Relaxed structures from a DFT study of an adlayer of atomic O on Mo/N-terminated β-Mo2N(001)

They can include metastable forms and reference structures, such as a clean host or a free molecule. Learned potentials proposed many of the starting structures, and made any amorphous part.

A slab (Mo72N36O), relaxed in rev-vdW-DF2 with the first 72 atoms held:
109
Lattice="12.0037 0 0 -3.0009 9.0027 0 0 0 25" pbc="T T F"
Mo 1.511 1.5 6
Mo 7.512 1.5 6
Mo -1.49 4.501 6
Mo 4.511 4.501 6
Mo 1.51 7.502 6
Mo 7.512 7.502 6
N 0.01 0 6.094
N 6.012 0 6.094
N 3.011 3.001 6.094
N 9.013 3.001 6.094
N 0.01 6.002 6.094
N 6.012 6.002 6.094
Mo 4.511 1.5 6.188
Mo 10.513 1.5 6.188
Mo 1.511 4.501 6.188
Mo 7.512 4.501 6.188
Mo -1.49 7.502 6.188
Mo 4.511 7.502 6.188
Mo 3.011 0 7.997
Mo 9.013 0 7.997
Mo 0.01 3.001 7.997
Mo 6.012 3.001 7.997
Mo 3.011 6.002 7.997
Mo 9.013 6.002 7.997
N 1.511 1.5 8.091
N 7.512 1.5 8.091
N -1.49 4.501 8.091
N 4.511 4.501 8.091
N 1.51 7.502 8.091
N 7.512 7.502 8.091
Mo 0.01 0 8.185
Mo 6.012 0 8.185
Mo 3.011 3.001 8.185
Mo 9.013 3.001 8.185
Mo 0.01 6.002 8.185
Mo 6.012 6.002 8.185
Mo 4.511 1.5 9.993
Mo 10.513 1.5 9.993
Mo 1.511 4.501 9.993
Mo 7.512 4.501 9.993
Mo -1.49 7.502 9.993
Mo 4.511 7.502 9.993
N 3.011 0 10.088
N 9.013 0 10.088
N 0.01 3.001 10.088
N 6.012 3.001 10.088
N 3.011 6.002 10.088
N 9.013 6.002 10.088
Mo 1.511 1.5 10.182
Mo 7.512 1.5 10.182
Mo -1.49 4.501 10.182
Mo 4.511 4.501 10.182
Mo 1.51 7.502 10.182
Mo 7.512 7.502 10.182
Mo 0.01 0 11.99
Mo 6.012 0 11.99
Mo 3.011 3.001 11.99
Mo 9.013 3.001 11.99
Mo 0.01 6.002 11.99
Mo 6.012 6.002 11.99
N 4.511 1.5 12.084
N 10.513 1.5 12.084
N 1.511 4.501 12.084
N 7.512 4.501 12.084
N -1.49 7.502 12.084
N 4.511 7.502 12.084
Mo 3.011 0 12.178
Mo 9.013 0 12.178
Mo 0.01 3.001 12.178
Mo 6.012 3.001 12.178
Mo 3.011 6.002 12.178
Mo 9.013 6.002 12.178
N 0.01 0.014 14.059
N 3.027 2.997 14.083
N 9.014 3.011 14.061
N 0.004 6.017 14.083
N 6.015 6.003 14.059
N 3.024 8.997 14.055
Mo 1.532 1.505 14.171
Mo 7.531 1.493 14.151
Mo -1.497 4.526 14.175
Mo 1.487 4.48 14.168
Mo 4.509 4.498 14.168
Mo 1.5 7.508 14.17
Mo 7.512 7.508 14.158
Mo 4.59 7.572 14.231
Mo 4.505 1.49 14.267
Mo 10.491 1.487 14.27
Mo 7.509 4.508 14.27
Mo -1.471 7.517 14.267
Mo 3.022 0.04 16.002
Mo -0.013 2.988 15.951
Mo 6.005 2.998 15.99
Mo 2.958 5.946 16.03
Mo 9.052 6.008 15.994
Mo 3.024 8.992 16.049
Mo 6.015 9 15.989
Mo 8.964 2.995 16.058
Mo 2.829 3.142 16.095
Mo 0.157 5.83 16.092
Mo 6.002 6.024 16.056
Mo 9.012 8.963 16.052
N 1.465 1.486 16.335
N 7.514 1.478 16.335
N 4.563 4.479 16.312
N 10.484 4.471 16.334
N 7.512 7.494 16.336
N 1.488 7.558 16.316
O 1.829 4.809 17.208

A slab (Mo72N36O), relaxed in rev-vdW-DF2 with the first 72 atoms held:
109
Lattice="12.0037 0 0 -3.0009 9.0027 0 0 0 25" pbc="T T F"
Mo 1.511 1.5 6
Mo 7.512 1.5 6
Mo -1.49 4.501 6
Mo 4.511 4.501 6
Mo 1.51 7.502 6
Mo 7.512 7.502 6
N 0.01 0 6.094
N 6.012 0 6.094
N 3.011 3.001 6.094
N 9.013 3.001 6.094
N 0.01 6.002 6.094
N 6.012 6.002 6.094
Mo 4.511 1.5 6.188
Mo 10.513 1.5 6.188
Mo 1.511 4.501 6.188
Mo 7.512 4.501 6.188
Mo -1.49 7.502 6.188
Mo 4.511 7.502 6.188
Mo 3.011 0 7.997
Mo 9.013 0 7.997
Mo 0.01 3.001 7.997
Mo 6.012 3.001 7.997
Mo 3.011 6.002 7.997
Mo 9.013 6.002 7.997
N 1.511 1.5 8.091
N 7.512 1.5 8.091
N -1.49 4.501 8.091
N 4.511 4.501 8.091
N 1.51 7.502 8.091
N 7.512 7.502 8.091
Mo 0.01 0 8.185
Mo 6.012 0 8.185
Mo 3.011 3.001 8.185
Mo 9.013 3.001 8.185
Mo 0.01 6.002 8.185
Mo 6.012 6.002 8.185
Mo 4.511 1.5 9.993
Mo 10.513 1.5 9.993
Mo 1.511 4.501 9.993
Mo 7.512 4.501 9.993
Mo -1.49 7.502 9.993
Mo 4.511 7.502 9.993
N 3.011 0 10.088
N 9.013 0 10.088
N 0.01 3.001 10.088
N 6.012 3.001 10.088
N 3.011 6.002 10.088
N 9.013 6.002 10.088
Mo 1.511 1.5 10.182
Mo 7.512 1.5 10.182
Mo -1.49 4.501 10.182
Mo 4.511 4.501 10.182
Mo 1.51 7.502 10.182
Mo 7.512 7.502 10.182
Mo 0.01 0 11.99
Mo 6.012 0 11.99
Mo 3.011 3.001 11.99
Mo 9.013 3.001 11.99
Mo 0.01 6.002 11.99
Mo 6.012 6.002 11.99
N 4.511 1.5 12.084
N 10.513 1.5 12.084
N 1.511 4.501 12.084
N 7.512 4.501 12.084
N -1.49 7.502 12.084
N 4.511 7.502 12.084
Mo 3.011 0 12.178
Mo 9.013 0 12.178
Mo 0.01 3.001 12.178
Mo 6.012 3.001 12.178
Mo 3.011 6.002 12.178
Mo 9.013 6.002 12.178
N 11.998 0.005 14.084
Mo 7.493 1.507 14.149
N 3.011 2.987 14.058
N 9 3.007 14.055
N 0.016 5.986 14.084
N 6.009 6.001 14.059
N 3.009 8.992 14.06
Mo 1.489 1.497 14.17
Mo 7.433 4.431 14.231
Mo -1.48 4.495 14.171
Mo 4.512 4.495 14.157
Mo -1.466 7.524 14.169
Mo 1.517 7.478 14.175
Mo 7.513 7.507 14.169
Mo 4.533 1.514 14.27
Mo 10.519 1.51 14.266
Mo 1.491 4.487 14.267
Mo 4.514 7.495 14.27
Mo 3.032 0.011 15.95
Mo 9.019 0.005 15.99
Mo 0.001 2.963 16.002
Mo 6.01 3.004 15.989
Mo 8.999 3.009 16.049
Mo 2.971 5.995 15.994
Mo 9.064 6.057 16.029
Mo 6.058 0.003 16.057
Mo 3.01 3.04 16.051
Mo 6.019 5.979 16.056
Mo -0.142 6.17 16.093
Mo -2.814 8.856 16.095
N 1.553 1.512 16.333
N 7.508 1.521 16.335
N -1.47 4.444 16.317
N 4.51 4.507 16.335
N 1.537 7.53 16.333
N 7.457 7.523 16.314
O -1.814 7.191 17.211

A slab (Mo72N36O4), relaxed in rev-vdW-DF2 with the first 72 atoms held:
112
Lattice="12.0037 0 0 -3.0009 9.0027 0 0 0 25" pbc="T T F"
Mo 1.511 1.5 6
Mo 7.512 1.5 6
Mo -1.49 4.501 6
Mo 4.511 4.501 6
Mo 1.51 7.502 6
Mo 7.512 7.502 6
N 0.01 0 6.094
N 6.012 0 6.094
N 3.011 3.001 6.094
N 9.013 3.001 6.094
N 0.01 6.002 6.094
N 6.012 6.002 6.094
Mo 4.511 1.5 6.188
Mo 10.513 1.5 6.188
Mo 1.511 4.501 6.188
Mo 7.512 4.501 6.188
Mo -1.49 7.502 6.188
Mo 4.511 7.502 6.188
Mo 3.011 0 7.997
Mo 9.013 0 7.997
Mo 0.01 3.001 7.997
Mo 6.012 3.001 7.997
Mo 3.011 6.002 7.997
Mo 9.013 6.002 7.997
N 1.511 1.5 8.091
N 7.512 1.5 8.091
N -1.49 4.501 8.091
N 4.511 4.501 8.091
N 1.51 7.502 8.091
N 7.512 7.502 8.091
Mo 0.01 0 8.185
Mo 6.012 0 8.185
Mo 3.011 3.001 8.185
Mo 9.013 3.001 8.185
Mo 0.01 6.002 8.185
Mo 6.012 6.002 8.185
Mo 4.511 1.5 9.993
Mo 10.513 1.5 9.993
Mo 1.511 4.501 9.993
Mo 7.512 4.501 9.993
Mo -1.49 7.502 9.993
Mo 4.511 7.502 9.993
N 3.011 0 10.088
N 9.013 0 10.088
N 0.01 3.001 10.088
N 6.012 3.001 10.088
N 3.011 6.002 10.088
N 9.013 6.002 10.088
Mo 1.511 1.5 10.182
Mo 7.512 1.5 10.182
Mo -1.49 4.501 10.182
Mo 4.511 4.501 10.182
Mo 1.51 7.502 10.182
Mo 7.512 7.502 10.182
Mo 0.01 0 11.99
Mo 6.012 0 11.99
Mo 3.011 3.001 11.99
Mo 9.013 3.001 11.99
Mo 0.01 6.002 11.99
Mo 6.012 6.002 11.99
N 4.511 1.5 12.084
N 10.513 1.5 12.084
N 1.511 4.501 12.084
N 7.512 4.501 12.084
N -1.49 7.502 12.084
N 4.511 7.502 12.084
Mo 3.011 0 12.178
Mo 9.013 0 12.178
Mo 0.01 3.001 12.178
Mo 6.012 3.001 12.178
Mo 3.011 6.002 12.178
Mo 9.013 6.002 12.178
N 5.98 0.023 14.042
N 11.982 0.023 14.042
N 3.014 3.025 14.078
N 9.016 3.025 14.078
N -0.027 6.035 14.09
N 5.974 6.035 14.09
Mo 1.566 1.498 14.169
Mo 4.457 1.513 14.248
Mo 7.568 1.498 14.169
Mo 10.459 1.513 14.248
Mo -1.457 4.53 14.193
Mo 1.51 4.524 14.183
Mo 4.545 4.53 14.193
Mo 7.512 4.524 14.183
Mo 1.497 7.464 14.209
Mo 7.499 7.464 14.209
Mo -1.462 7.632 14.197
Mo 4.54 7.631 14.197
Mo 5.871 0.122 16.024
Mo 11.873 0.122 16.024
Mo -0.054 2.913 15.984
Mo 5.948 2.913 15.984
Mo 3.035 0.061 16.06
Mo 9.037 0.061 16.06
Mo 2.8 3.151 16.087
Mo 8.802 3.151 16.087
Mo 3.068 5.904 16.144
Mo 9.07 5.904 16.144
Mo 0.389 5.706 16.208
Mo 6.391 5.706 16.208
O -1.179 7.119 16.232
O 4.823 7.119 16.232
N 1.491 1.481 16.344
N 7.492 1.481 16.344
N -1.41 4.39 16.343
N 4.591 4.39 16.343
N 1.554 7.538 16.349
N 7.556 7.538 16.349
O 1.909 4.769 17.308
O 7.911 4.769 17.308

A slab (Mo72N36O4), relaxed in rev-vdW-DF2 with the first 72 atoms held:
112
Lattice="12.0037 0 0 -3.0009 9.0027 0 0 0 25" pbc="T T F"
Mo 1.511 1.5 6
Mo 7.512 1.5 6
Mo -1.49 4.501 6
Mo 4.511 4.501 6
Mo 1.51 7.502 6
Mo 7.512 7.502 6
N 0.01 0 6.094
N 6.012 0 6.094
N 3.011 3.001 6.094
N 9.013 3.001 6.094
N 0.01 6.002 6.094
N 6.012 6.002 6.094
Mo 4.511 1.5 6.188
Mo 10.513 1.5 6.188
Mo 1.511 4.501 6.188
Mo 7.512 4.501 6.188
Mo -1.49 7.502 6.188
Mo 4.511 7.502 6.188
Mo 3.011 0 7.997
Mo 9.013 0 7.997
Mo 0.01 3.001 7.997
Mo 6.012 3.001 7.997
Mo 3.011 6.002 7.997
Mo 9.013 6.002 7.997
N 1.511 1.5 8.091
N 7.512 1.5 8.091
N -1.49 4.501 8.091
N 4.511 4.501 8.091
N 1.51 7.502 8.091
N 7.512 7.502 8.091
Mo 0.01 0 8.185
Mo 6.012 0 8.185
Mo 3.011 3.001 8.185
Mo 9.013 3.001 8.185
Mo 0.01 6.002 8.185
Mo 6.012 6.002 8.185
Mo 4.511 1.5 9.993
Mo 10.513 1.5 9.993
Mo 1.511 4.501 9.993
Mo 7.512 4.501 9.993
Mo -1.49 7.502 9.993
Mo 4.511 7.502 9.993
N 3.011 0 10.088
N 9.013 0 10.088
N 0.01 3.001 10.088
N 6.012 3.001 10.088
N 3.011 6.002 10.088
N 9.013 6.002 10.088
Mo 1.511 1.5 10.182
Mo 7.512 1.5 10.182
Mo -1.49 4.501 10.182
Mo 4.511 4.501 10.182
Mo 1.51 7.502 10.182
Mo 7.512 7.502 10.182
Mo 0.01 0 11.99
Mo 6.012 0 11.99
Mo 3.011 3.001 11.99
Mo 9.013 3.001 11.99
Mo 0.01 6.002 11.99
Mo 6.012 6.002 11.99
N 4.511 1.5 12.084
N 10.513 1.5 12.084
N 1.511 4.501 12.084
N 7.512 4.501 12.084
N -1.49 7.502 12.084
N 4.511 7.502 12.084
Mo 3.011 0 12.178
Mo 9.013 0 12.178
Mo 0.01 3.001 12.178
Mo 6.012 3.001 12.178
Mo 3.011 6.002 12.178
Mo 9.013 6.002 12.178
N 5.961 0.037 14.083
N 2.972 3.024 14.072
N 8.984 2.986 14.081
Mo 4.501 4.521 14.121
N -0.019 6.002 14.052
N 5.974 6.048 14.095
N -2.991 8.992 14.076
Mo 1.52 1.476 14.182
Mo 4.46 1.518 14.156
Mo 7.496 1.492 14.228
Mo 10.521 1.501 14.174
Mo 10.486 4.498 14.152
Mo -1.601 7.431 14.229
Mo 1.482 7.515 14.162
Mo 4.362 7.49 14.169
Mo 7.492 7.47 14.191
Mo 1.536 4.526 14.265
Mo 7.533 4.501 14.252
Mo 0.046 3.045 15.945
Mo 3 0.054 16.043
Mo 9.033 5.933 15.993
Mo 0.079 6.024 16.042
Mo 2.897 5.952 16.007
Mo 9.092 0.036 16.134
Mo 11.834 0.183 16.079
Mo 5.737 0.315 16.083
Mo 3.199 2.845 16.086
Mo 9.241 2.828 16.082
Mo 6.076 3.132 16.084
N 4.435 4.542 16.222
O 4.86 7.333 16.239
N 1.461 1.548 16.326
N -1.439 4.516 16.335
Mo 6.275 5.789 16.25
N 1.518 7.535 16.323
N 7.485 1.534 16.362
N 7.626 7.446 16.361
O 4.128 1.193 17.243
O 10.211 1.21 17.24
O 6.775 4.472 17.506

A slab (Mo72N36O4), relaxed in rev-vdW-DF2 with the first 72 atoms held:
112
Lattice="12.0037 0 0 -3.0009 9.0027 0 0 0 25" pbc="T T F"
Mo 1.511 1.5 6
Mo 7.512 1.5 6
Mo -1.49 4.501 6
Mo 4.511 4.501 6
Mo 1.51 7.502 6
Mo 7.512 7.502 6
N 0.01 0 6.094
N 6.012 0 6.094
N 3.011 3.001 6.094
N 9.013 3.001 6.094
N 0.01 6.002 6.094
N 6.012 6.002 6.094
Mo 4.511 1.5 6.188
Mo 10.513 1.5 6.188
Mo 1.511 4.501 6.188
Mo 7.512 4.501 6.188
Mo -1.49 7.502 6.188
Mo 4.511 7.502 6.188
Mo 3.011 0 7.997
Mo 9.013 0 7.997
Mo 0.01 3.001 7.997
Mo 6.012 3.001 7.997
Mo 3.011 6.002 7.997
Mo 9.013 6.002 7.997
N 1.511 1.5 8.091
N 7.512 1.5 8.091
N -1.49 4.501 8.091
N 4.511 4.501 8.091
N 1.51 7.502 8.091
N 7.512 7.502 8.091
Mo 0.01 0 8.185
Mo 6.012 0 8.185
Mo 3.011 3.001 8.185
Mo 9.013 3.001 8.185
Mo 0.01 6.002 8.185
Mo 6.012 6.002 8.185
Mo 4.511 1.5 9.993
Mo 10.513 1.5 9.993
Mo 1.511 4.501 9.993
Mo 7.512 4.501 9.993
Mo -1.49 7.502 9.993
Mo 4.511 7.502 9.993
N 3.011 0 10.088
N 9.013 0 10.088
N 0.01 3.001 10.088
N 6.012 3.001 10.088
N 3.011 6.002 10.088
N 9.013 6.002 10.088
Mo 1.511 1.5 10.182
Mo 7.512 1.5 10.182
Mo -1.49 4.501 10.182
Mo 4.511 4.501 10.182
Mo 1.51 7.502 10.182
Mo 7.512 7.502 10.182
Mo 0.01 0 11.99
Mo 6.012 0 11.99
Mo 3.011 3.001 11.99
Mo 9.013 3.001 11.99
Mo 0.01 6.002 11.99
Mo 6.012 6.002 11.99
N 4.511 1.5 12.084
N 10.513 1.5 12.084
N 1.511 4.501 12.084
N 7.512 4.501 12.084
N -1.49 7.502 12.084
N 4.511 7.502 12.084
Mo 3.011 0 12.178
Mo 9.013 0 12.178
Mo 0.01 3.001 12.178
Mo 6.012 3.001 12.178
Mo 3.011 6.002 12.178
Mo 9.013 6.002 12.178
N 11.998 0 14.057
N 5.955 0.088 14.095
N 9.019 3.006 14.08
N 2.956 3.058 14.058
N 5.96 6.021 14.094
N -0.006 6.053 14.085
Mo 1.489 1.51 14.155
Mo 4.34 1.506 14.191
Mo 7.512 1.501 14.18
Mo -1.492 4.518 14.175
Mo 1.46 4.534 14.168
Mo 4.535 4.495 14.208
Mo 7.517 4.512 14.179
Mo 7.473 7.479 14.17
Mo 1.494 7.558 14.2
Mo 4.56 7.585 14.201
Mo 10.481 1.488 14.27
Mo -1.454 7.537 14.269
Mo 2.956 0.033 16.033
Mo 9.143 0.114 16.035
Mo -0.105 3.002 15.964
Mo 9.093 6.057 15.971
Mo -2.962 8.988 16.048
Mo 6.119 3.004 16.127
Mo 8.818 3.147 16.093
Mo 2.665 3.174 16.055
Mo 0.161 5.874 16.095
Mo 3.331 8.759 16.103
O 4.914 1.294 16.22
Mo 6.302 5.674 16.183
Mo 2.951 5.886 16.152
N 1.413 1.524 16.346
N 4.485 4.379 16.328
N 10.488 4.516 16.335
O 4.621 7.069 16.313
N 7.557 7.478 16.338
N 1.473 7.572 16.328
N 7.618 1.438 16.378
O 7.256 4.189 17.29
O 1.757 4.781 17.252

A slab (Mo72N36O4), relaxed in rev-vdW-DF2 with the first 72 atoms held:
112
Lattice="12.0037 0 0 -3.0009 9.0027 0 0 0 25" pbc="T T F"
Mo 1.511 1.5 6
Mo 7.512 1.5 6
Mo -1.49 4.501 6
Mo 4.511 4.501 6
Mo 1.51 7.502 6
Mo 7.512 7.502 6
N 0.01 0 6.094
N 6.012 0 6.094
N 3.011 3.001 6.094
N 9.013 3.001 6.094
N 0.01 6.002 6.094
N 6.012 6.002 6.094
Mo 4.511 1.5 6.188
Mo 10.513 1.5 6.188
Mo 1.511 4.501 6.188
Mo 7.512 4.501 6.188
Mo -1.49 7.502 6.188
Mo 4.511 7.502 6.188
Mo 3.011 0 7.997
Mo 9.013 0 7.997
Mo 0.01 3.001 7.997
Mo 6.012 3.001 7.997
Mo 3.011 6.002 7.997
Mo 9.013 6.002 7.997
N 1.511 1.5 8.091
N 7.512 1.5 8.091
N -1.49 4.501 8.091
N 4.511 4.501 8.091
N 1.51 7.502 8.091
N 7.512 7.502 8.091
Mo 0.01 0 8.185
Mo 6.012 0 8.185
Mo 3.011 3.001 8.185
Mo 9.013 3.001 8.185
Mo 0.01 6.002 8.185
Mo 6.012 6.002 8.185
Mo 4.511 1.5 9.993
Mo 10.513 1.5 9.993
Mo 1.511 4.501 9.993
Mo 7.512 4.501 9.993
Mo -1.49 7.502 9.993
Mo 4.511 7.502 9.993
N 3.011 0 10.088
N 9.013 0 10.088
N 0.01 3.001 10.088
N 6.012 3.001 10.088
N 3.011 6.002 10.088
N 9.013 6.002 10.088
Mo 1.511 1.5 10.182
Mo 7.512 1.5 10.182
Mo -1.49 4.501 10.182
Mo 4.511 4.501 10.182
Mo 1.51 7.502 10.182
Mo 7.512 7.502 10.182
Mo 0.01 0 11.99
Mo 6.012 0 11.99
Mo 3.011 3.001 11.99
Mo 9.013 3.001 11.99
Mo 0.01 6.002 11.99
Mo 6.012 6.002 11.99
N 4.511 1.5 12.084
N 10.513 1.5 12.084
N 1.511 4.501 12.084
N 7.512 4.501 12.084
N -1.49 7.502 12.084
N 4.511 7.502 12.084
Mo 3.011 0 12.178
Mo 9.013 0 12.178
Mo 0.01 3.001 12.178
Mo 6.012 3.001 12.178
Mo 3.011 6.002 12.178
Mo 9.013 6.002 12.178
N 5.981 0.024 14.027
N 11.988 0.018 14.064
Mo 7.556 1.505 14.13
N 3.01 3.008 14.069
N 9.006 3.03 14.091
N 0.004 6.011 14.095
N 5.966 6.034 14.091
Mo 1.557 1.474 14.179
Mo 4.412 1.468 14.218
Mo 10.436 1.502 14.239
Mo 1.457 4.454 14.176
Mo 4.564 4.477 14.182
Mo 7.478 4.498 14.162
Mo 10.482 4.53 14.237
Mo -1.467 7.509 14.199
Mo 1.474 7.543 14.2
Mo 7.489 7.481 14.218
Mo 4.559 7.646 14.221
Mo 5.901 0.14 16.006
Mo -0.096 2.951 15.96
Mo 6.056 2.964 16.048
Mo 2.811 3.195 16.079
Mo 8.821 3.317 16.11
Mo 0.326 5.836 16.108
Mo 3.064 5.932 16.101
Mo -0.189 8.815 16.073
Mo -2.912 8.949 16.079
Mo 5.893 8.998 16.061
Mo 6.479 5.676 16.217
Mo 9.279 6.236 16.155
O 4.896 7.066 16.235
N 7.57 1.506 16.293
N 1.472 1.557 16.32
N 4.565 4.423 16.301
N 7.535 7.515 16.341
N -1.42 4.535 16.405
N 1.541 7.586 16.353
O 1.865 4.845 17.248
O 7.19 4.122 17.335
O -1.827 7.788 17.303

A slab (Mo72N36O6), relaxed in rev-vdW-DF2 with the first 72 atoms held:
114
Lattice="12.0037 0 0 -3.0009 9.0027 0 0 0 25" pbc="T T F"
Mo 1.511 1.5 6
Mo 7.512 1.5 6
Mo -1.49 4.501 6
Mo 4.511 4.501 6
Mo 1.51 7.502 6
Mo 7.512 7.502 6
N 0.01 0 6.094
N 6.012 0 6.094
N 3.011 3.001 6.094
N 9.013 3.001 6.094
N 0.01 6.002 6.094
N 6.012 6.002 6.094
Mo 4.511 1.5 6.188
Mo 10.513 1.5 6.188
Mo 1.511 4.501 6.188
Mo 7.512 4.501 6.188
Mo -1.49 7.502 6.188
Mo 4.511 7.502 6.188
Mo 3.011 0 7.997
Mo 9.013 0 7.997
Mo 0.01 3.001 7.997
Mo 6.012 3.001 7.997
Mo 3.011 6.002 7.997
Mo 9.013 6.002 7.997
N 1.511 1.5 8.091
N 7.512 1.5 8.091
N -1.49 4.501 8.091
N 4.511 4.501 8.091
N 1.51 7.502 8.091
N 7.512 7.502 8.091
Mo 0.01 0 8.185
Mo 6.012 0 8.185
Mo 3.011 3.001 8.185
Mo 9.013 3.001 8.185
Mo 0.01 6.002 8.185
Mo 6.012 6.002 8.185
Mo 4.511 1.5 9.993
Mo 10.513 1.5 9.993
Mo 1.511 4.501 9.993
Mo 7.512 4.501 9.993
Mo -1.49 7.502 9.993
Mo 4.511 7.502 9.993
N 3.011 0 10.088
N 9.013 0 10.088
N 0.01 3.001 10.088
N 6.012 3.001 10.088
N 3.011 6.002 10.088
N 9.013 6.002 10.088
Mo 1.511 1.5 10.182
Mo 7.512 1.5 10.182
Mo -1.49 4.501 10.182
Mo 4.511 4.501 10.182
Mo 1.51 7.502 10.182
Mo 7.512 7.502 10.182
Mo 0.01 0 11.99
Mo 6.012 0 11.99
Mo 3.011 3.001 11.99
Mo 9.013 3.001 11.99
Mo 0.01 6.002 11.99
Mo 6.012 6.002 11.99
N 4.511 1.5 12.084
N 10.513 1.5 12.084
N 1.511 4.501 12.084
N 7.512 4.501 12.084
N -1.49 7.502 12.084
N 4.511 7.502 12.084
Mo 3.011 0 12.178
Mo 9.013 0 12.178
Mo 0.01 3.001 12.178
Mo 6.012 3.001 12.178
Mo 3.011 6.002 12.178
Mo 9.013 6.002 12.178
N 8.998 3.043 14.038
N 2.966 3.069 14.04
N 11.979 0.014 14.1
N 5.952 0.099 14.092
Mo 1.469 1.486 14.096
N 5.956 6.042 14.087
N -0.003 6.059 14.082
Mo 7.504 7.511 14.051
Mo 4.328 1.512 14.202
Mo 7.51 1.495 14.17
Mo 10.462 1.523 14.244
Mo -1.448 4.504 14.166
Mo 4.544 4.507 14.244
Mo 7.475 4.511 14.168
Mo 1.508 4.591 14.165
Mo 1.515 7.552 14.201
Mo 4.543 7.592 14.177
Mo -1.468 7.55 14.289
Mo 9.09 6.022 15.893
Mo 2.997 0.081 16.021
Mo -0.086 2.979 15.958
Mo 2.677 3.207 16.031
Mo 8.835 3.256 16.022
Mo 6.135 3.004 16.148
Mo 0.201 5.834 16.098
Mo 3.375 8.816 16.125
Mo 5.993 8.893 16.114
O 4.94 1.295 16.235
N 1.447 1.495 16.236
Mo 6.272 5.62 16.185
Mo 2.941 5.909 16.159
N 7.575 7.407 16.207
O 10.747 1.102 16.337
N 7.667 1.492 16.329
N -1.483 4.534 16.342
O 4.745 7.173 16.253
N 1.514 7.571 16.326
N 4.475 4.392 16.367
Mo -2.728 8.719 16.579
O 7.275 4.203 17.289
O 1.752 4.796 17.273
O -2.374 8.406 18.209

A slab (Mo72N36O6), relaxed in rev-vdW-DF2 with the first 72 atoms held:
114
Lattice="12.0037 0 0 -3.0009 9.0027 0 0 0 25" pbc="T T F"
Mo 1.511 1.5 6
Mo 7.512 1.5 6
Mo -1.49 4.501 6
Mo 4.511 4.501 6
Mo 1.51 7.502 6
Mo 7.512 7.502 6
N 0.01 0 6.094
N 6.012 0 6.094
N 3.011 3.001 6.094
N 9.013 3.001 6.094
N 0.01 6.002 6.094
N 6.012 6.002 6.094
Mo 4.511 1.5 6.188
Mo 10.513 1.5 6.188
Mo 1.511 4.501 6.188
Mo 7.512 4.501 6.188
Mo -1.49 7.502 6.188
Mo 4.511 7.502 6.188
Mo 3.011 0 7.997
Mo 9.013 0 7.997
Mo 0.01 3.001 7.997
Mo 6.012 3.001 7.997
Mo 3.011 6.002 7.997
Mo 9.013 6.002 7.997
N 1.511 1.5 8.091
N 7.512 1.5 8.091
N -1.49 4.501 8.091
N 4.511 4.501 8.091
N 1.51 7.502 8.091
N 7.512 7.502 8.091
Mo 0.01 0 8.185
Mo 6.012 0 8.185
Mo 3.011 3.001 8.185
Mo 9.013 3.001 8.185
Mo 0.01 6.002 8.185
Mo 6.012 6.002 8.185
Mo 4.511 1.5 9.993
Mo 10.513 1.5 9.993
Mo 1.511 4.501 9.993
Mo 7.512 4.501 9.993
Mo -1.49 7.502 9.993
Mo 4.511 7.502 9.993
N 3.011 0 10.088
N 9.013 0 10.088
N 0.01 3.001 10.088
N 6.012 3.001 10.088
N 3.011 6.002 10.088
N 9.013 6.002 10.088
Mo 1.511 1.5 10.182
Mo 7.512 1.5 10.182
Mo -1.49 4.501 10.182
Mo 4.511 4.501 10.182
Mo 1.51 7.502 10.182
Mo 7.512 7.502 10.182
Mo 0.01 0 11.99
Mo 6.012 0 11.99
Mo 3.011 3.001 11.99
Mo 9.013 3.001 11.99
Mo 0.01 6.002 11.99
Mo 6.012 6.002 11.99
N 4.511 1.5 12.084
N 10.513 1.5 12.084
N 1.511 4.501 12.084
N 7.512 4.501 12.084
N -1.49 7.502 12.084
N 4.511 7.502 12.084
Mo 3.011 0 12.178
Mo 9.013 0 12.178
Mo 0.01 3.001 12.178
Mo 6.012 3.001 12.178
Mo 3.011 6.002 12.178
Mo 9.013 6.002 12.178
N 3.049 2.978 14.085
N 9.05 2.978 14.085
N 0.05 5.965 14.1
N 6.052 5.965 14.1
Mo -1.366 7.508 14.136
Mo 4.635 7.508 14.136
N -2.955 8.954 14.08
N 3.047 8.955 14.08
Mo 1.547 1.447 14.243
Mo 7.549 1.448 14.243
Mo 4.48 1.478 14.226
Mo 10.482 1.478 14.226
Mo -1.452 4.51 14.249
Mo 1.574 4.503 14.168
Mo 4.55 4.51 14.248
Mo 7.575 4.503 14.168
Mo 1.519 7.51 14.246
Mo 7.521 7.51 14.246
Mo -0.179 2.772 16.104
Mo 5.823 2.772 16.104
Mo 2.744 3.223 16.102
Mo 8.746 3.224 16.103
Mo 0.318 5.661 16.122
Mo 6.32 5.661 16.122
Mo 5.872 0.108 16.161
Mo 11.874 0.109 16.161
Mo 3.235 0.209 16.168
Mo 9.237 0.21 16.168
Mo 2.999 5.953 16.187
Mo 9.001 5.954 16.187
O -1.653 7.609 16.245
O 4.348 7.607 16.245
N 1.546 1.51 16.401
N 7.548 1.509 16.4
N -1.447 4.432 16.392
N 4.554 4.431 16.392
N 1.427 7.479 16.387
N 7.429 7.479 16.387
O 4.802 1.248 17.33
O 10.803 1.248 17.329
O 1.842 4.757 17.294
O 7.845 4.757 17.294
